Relaxed point defects in WSiFe (Ama2)

Each is one defect in a periodic cell, named by the atoms that it adds and removes. Nearby atoms may have rearranged, and its site needn't be the most stable one. Unless it was free, the lattice is the bulk crystal's, which may come from another functional.

One interstitial H atom (Fe12HSi12W12, net moment 0.8 μB), relaxed in r2SCAN with the lattice free:
37
Lattice="0 -8.0952 -0.0092 -7.7603 8.0952 0.0092 0 12.1348 -7.0399" pbc="T T T"
W -3.379 9.423 -7.016
W -0.495 9.423 -7.016
Fe -5.817 10.85 -7.026
Si -7.759 12.134 -6.955
Si -3.876 12.134 -6.955
W -7.262 14.837 -7.009
W -4.373 14.837 -7.009
Si -5.817 8.839 -5.951
Si -1.937 7.335 -5.948
Fe -1.937 11.431 -5.887
Fe -5.817 12.852 -5.868
W -3.375 5.377 -4.677
W -0.499 5.377 -4.677
Fe -5.817 6.765 -4.734
Fe -1.937 9.41 -4.743
W -7.264 10.804 -4.657
W -4.371 10.804 -4.657
Si -7.751 8.092 -4.625
Si -3.883 8.092 -4.625
Si -1.937 3.296 -3.603
Si -5.817 4.774 -3.604
Fe -1.937 7.394 -3.546
Fe -5.817 8.795 -3.53
Fe -5.817 2.705 -2.399
Fe -1.937 5.361 -2.39
W -7.322 6.77 -2.35
W -4.312 6.77 -2.35
Si 0 -4.055 -2.273
W -3.374 1.336 -2.331
W -0.5 1.336 -2.331
Si -3.874 4.04 -2.264
H -5.817 6.242 -1.464
Si -1.937 -0.75 -1.25
Si -5.817 0.758 -1.241
Fe -1.937 3.343 -1.188
Fe -5.817 4.678 -1.184
Fe -1.937 1.319 -0.049
